Relaxed structures: Tl2PdBr4

One point defect at a time was put into Tl2PdBr4: Br vacancy; Pd vacancy; Tl vacancy. The perfect cell has 28 atoms. Its lattice was held, and the atoms relaxed.

Tl2PdBr4 (P4/mmm), relaxed in r2SCAN:
{"group": "P4/mmm", "cell": {"a": 7.498, "c": 4.339}, "sites": [["Br", "4j", 0.2317, 0.2317, 0], ["Pd", "1a", 0, 0, 0], ["Tl", "2e", 0, 0.5, 0.5]]}

Tl2PdBr4 (P4/mmm), relaxed in PBEsol:
{"group": "P4/mmm", "cell": {"a": 7.351, "c": 4.268}, "sites": [["Br", "4j", 0.2336, 0.2336, 0], ["Pd", "1a", 0, 0, 0], ["Tl", "2e", 0, 0.5, 0.5]]}

A neutral Br vacancy in Tl2PdBr4 (P4/mmm), 28-atom cell, spin-polarized, relaxed in r2SCAN:
{"group": "Imm2", "cell": {"a": 10.604, "b": 17.355, "c": 10.604}, "sites": [["Br", "2a", 0, 0, 0.7393], ["Br", "2b", 0, 0.5, 0.2273], ["Br", "2b", 0, 0.5, 0.7638], ["Br", "4c", 0.2318, 0.5, 0.9963], ["Br", "4c", 0.233, 0, 0.0095], ["Br", "4d", 0, 0.2479, 0.2344], ["Br", "4d", 0, 0.2521, 0.7708], ["Br", "8e", 0.2317, 0.2513, 0.003], ["Pd", "2a", 0, 0, 0.9809], ["Pd", "2b", 0, 0.5, 0.9953], ["Pd", "4d", 0, 0.2506, 0.0032], ["Tl", "8e", 0.243, 0.372, 0.7483], ["Tl", "8e", 0.2459, 0.1203, 0.7566]]}

A neutral Br vacancy in Tl2PdBr4 (P4/mmm), 28-atom cell, spin-polarized, relaxed in PBEsol:
{"group": "Imm2", "cell": {"a": 10.396, "b": 17.072, "c": 10.396}, "sites": [["Br", "2a", 0, 0, 0.7413], ["Br", "2b", 0, 0.5, 0.229], ["Br", "2b", 0, 0.5, 0.7614], ["Br", "4c", 0.2335, 0, 0.0087], ["Br", "4c", 0.234, 0.5, 0.9964], ["Br", "4d", 0, 0.2479, 0.2362], ["Br", "4d", 0, 0.2515, 0.769], ["Br", "8e", 0.2336, 0.2511, 0.0029], ["Pd", "2a", 0, 0, 0.9826], ["Pd", "2b", 0, 0.5, 0.995], ["Pd", "4d", 0, 0.2501, 0.0031], ["Tl", "8e", 0.2433, 0.3721, 0.7484], ["Tl", "8e", 0.2467, 0.1208, 0.7563]]}

A neutral Pd vacancy in Tl2PdBr4 (P4/mmm), 28-atom cell, relaxed in r2SCAN:
{"group": "I4/mmm", "cell": {"a": 10.604, "c": 17.355}, "sites": [["Br", "8i", 0, 0.2677, 0], ["Br", "8j", 0, 0.2295, 0.5], ["Br", "16n", 0, 0.2305, 0.2535], ["Pd", "2b", 0, 0, 0.5], ["Pd", "4e", 0, 0, 0.2547], ["Tl", "16m", 0.2342, 0.2342, 0.1154]]}

A neutral Pd vacancy in Tl2PdBr4 (P4/mmm), 28-atom cell, relaxed in PBEsol:
{"group": "I4/mmm", "cell": {"a": 10.396, "c": 17.072}, "sites": [["Br", "8i", 0, 0.2687, 0], ["Br", "8j", 0, 0.232, 0.5], ["Br", "16n", 0, 0.2326, 0.2528], ["Pd", "2b", 0, 0, 0.5], ["Pd", "4e", 0, 0, 0.2541], ["Tl", "16m", 0.235, 0.235, 0.1155]]}

A neutral Tl vacancy in Tl2PdBr4 (P4/mmm), 28-atom cell, relaxed in r2SCAN:
{"group": "Fmmm", "cell": {"a": 14.996, "b": 14.996, "c": 17.355}, "sites": [["Br", "32p", 0.1316, 0.116, 0.3753], ["Br", "32p", 0.1379, 0.1156, 0.1274], ["Pd", "16n", 0.2471, 0, 0.3735], ["Tl", "4b", 0, 0, 0.5], ["Tl", "8e", 0.25, 0.25, 0], ["Tl", "8f", 0.25, 0.25, 0.25], ["Tl", "8i", 0, 0, 0.2396]]}

A neutral Tl vacancy in Tl2PdBr4 (P4/mmm), 28-atom cell, relaxed in PBEsol:
{"group": "Fmmm", "cell": {"a": 14.702, "b": 14.702, "c": 17.072}, "sites": [["Br", "32p", 0.1308, 0.117, 0.3754], ["Br", "32p", 0.1368, 0.1167, 0.1275], ["Pd", "16n", 0.2471, 0, 0.3735], ["Tl", "4b", 0, 0, 0.5], ["Tl", "8e", 0.25, 0.25, 0], ["Tl", "8f", 0.25, 0.25, 0.25], ["Tl", "8i", 0, 0, 0.2408]]}
